Relaxed point defects in BaThS3 (Cmcm)

Each is one defect in a periodic cell, named by the atoms that it adds and removes. Nearby atoms may have rearranged, and its site needn't be the most stable one. Unless it was free, the lattice is the bulk crystal's, which may come from another functional.

One S vacancy (Ba10S29Th10, charge +2), relaxed in r2SCAN:
49
Lattice="0 0 10.2593 -10.4559 -6.7667 0 10.4559 -6.7667 0" pbc="T T T"
Th -6.37 -6.77 0.012
Th 6.372 -6.771 0.011
Th 0.005 -0.029 0.019
S -4.182 -5.053 0.547
S 4.187 -5.051 0.546
S -2.057 -11.73 0.554
S 2.062 -11.726 0.558
Ba 0.001 -9.971 2.541
S -2.075 -7.617 2.533
S 2.079 -7.617 2.533
Ba -4.148 -10.052 2.612
Ba 4.155 -10.051 2.614
S -6.218 -7.715 2.575
S 6.223 -7.714 2.575
S 0.002 -1.049 2.561
Ba -2.185 -3.229 2.69
Ba 2.189 -3.229 2.69
S 0.002 -4.954 4.48
S -2.103 -11.71 4.563
S 2.109 -11.708 4.563
S -4.164 -4.946 4.624
S 4.169 -4.944 4.623
Th 0.004 -13.468 5.058
Th -6.249 -6.747 5.142
Th 6.251 -6.746 5.141
Th -2.079 -6.745 5.169
Th 2.084 -6.743 5.169
S -2.101 -1.754 5.628
S 2.104 -1.756 5.629
S -4.149 -8.53 5.707
S 0.003 -8.542 5.671
S 4.152 -8.53 5.706
Ba 0.002 -3.282 7.465
Ba -2.07 -10.319 7.628
Ba 2.074 -10.32 7.628
S 0.002 -12.662 7.68
S -6.261 -5.812 7.714
S 6.266 -5.812 7.714
Ba -4.15 -3.506 7.686
Ba 4.156 -3.507 7.688
S -1.939 -5.721 7.762
S 1.943 -5.721 7.762
S -4.261 -8.66 9.687
S 4.265 -8.663 9.685
S 0.003 -8.462 9.719
S -2.052 -1.884 9.758
S 2.058 -1.887 9.757
Th -2.307 -6.95 10.173
Th 2.314 -6.95 10.173

One S vacancy (Ba10S29Th10), relaxed in r2SCAN:
49
Lattice="0 0 10.2593 -10.4559 -6.7667 0 10.4559 -6.7667 0" pbc="T T T"
Th -6.297 -6.762 0.003
Th 6.295 -6.762 0.003
Th 0.004 -0.018 0.007
S -2.077 -11.738 0.568
S 2.08 -11.734 0.569
S -4.179 -4.993 0.563
S 4.18 -4.99 0.564
Ba -4.168 -10.054 2.563
Ba 4.173 -10.054 2.562
Ba 0 -10.041 2.558
S -6.266 -7.751 2.564
S 6.268 -7.751 2.564
S -2.074 -7.703 2.558
S 2.076 -7.703 2.559
Ba -2.115 -3.299 2.553
Ba 2.115 -3.297 2.554
S 0 -1.015 2.556
S 0.002 -4.954 4.54
S -2.089 -11.741 4.555
S 2.091 -11.738 4.554
S -4.18 -4.974 4.569
S 4.182 -4.972 4.568
Th -6.273 -6.769 5.127
Th 6.272 -6.769 5.127
Th -2.081 -6.745 5.146
Th 2.085 -6.745 5.147
Th 0.003 -0.003 5.106
S -4.164 -8.541 5.701
S 0.001 -8.548 5.703
S 4.165 -8.542 5.703
S -2.102 -1.787 5.681
S 2.103 -1.79 5.683
Ba 0 -3.373 7.637
S 0.001 -12.592 7.684
Ba -2.091 -10.268 7.669
Ba 2.091 -10.269 7.669
S -6.266 -5.786 7.692
S -2.022 -5.751 7.724
S 6.268 -5.787 7.692
S 2.024 -5.749 7.725
Ba -4.164 -3.478 7.707
Ba 4.169 -3.478 7.708
S -4.205 -8.551 9.685
S 0.002 -8.552 9.696
S 4.206 -8.554 9.686
S -2.09 -1.813 9.682
S 2.092 -1.82 9.682
Th -2.138 -6.828 10.228
Th 2.143 -6.828 10.229

One S vacancy (Ba10S29Th10, charge +1, atomic moments summing to 0.3 μB), loosely relaxed in r2SCAN:
49
Lattice="0 0 10.2593 -10.4559 -6.7667 0 10.4559 -6.7667 0" pbc="T T T"
Th -6.317 -6.77 0.006
Th 6.32 -6.77 0.007
Th -0.003 -0.017 0.008
S -2.077 -11.739 0.558
S 2.076 -11.743 0.558
S -4.179 -5.017 0.555
S 4.18 -5.018 0.556
Ba -0.001 -10.012 2.548
Ba -4.162 -10.054 2.589
Ba 4.162 -10.054 2.59
S -6.258 -7.749 2.567
S -2.081 -7.681 2.561
S 2.081 -7.681 2.56
S 6.259 -7.749 2.567
Ba -2.131 -3.288 2.608
Ba 2.131 -3.289 2.608
S 0.001 -1.031 2.554
S 0 -4.962 4.528
S -2.098 -11.725 4.561
S 2.097 -11.728 4.561
S -4.172 -4.962 4.595
S 4.174 -4.965 4.594
Th -0.002 -13.505 5.081
Th -6.262 -6.76 5.131
Th 6.266 -6.762 5.131
Th -2.082 -6.754 5.157
Th 2.08 -6.753 5.157
S -2.095 -1.785 5.644
S 2.095 -1.781 5.643
S -0.001 -8.554 5.688
S -4.165 -8.543 5.699
S 4.165 -8.54 5.7
Ba 0 -3.353 7.559
S 0.001 -12.62 7.68
Ba -2.081 -10.293 7.653
Ba 2.082 -10.292 7.652
S -6.268 -5.804 7.701
S 6.269 -5.804 7.701
S -1.999 -5.735 7.728
S 1.999 -5.736 7.729
Ba -4.172 -3.491 7.701
Ba 4.172 -3.491 7.702
S -4.189 -8.575 9.692
S 4.189 -8.574 9.693
S 0.001 -8.545 9.702
S -2.075 -1.841 9.72
S 2.073 -1.838 9.72
Th -2.159 -6.843 10.225
Th 2.161 -6.843 10.225
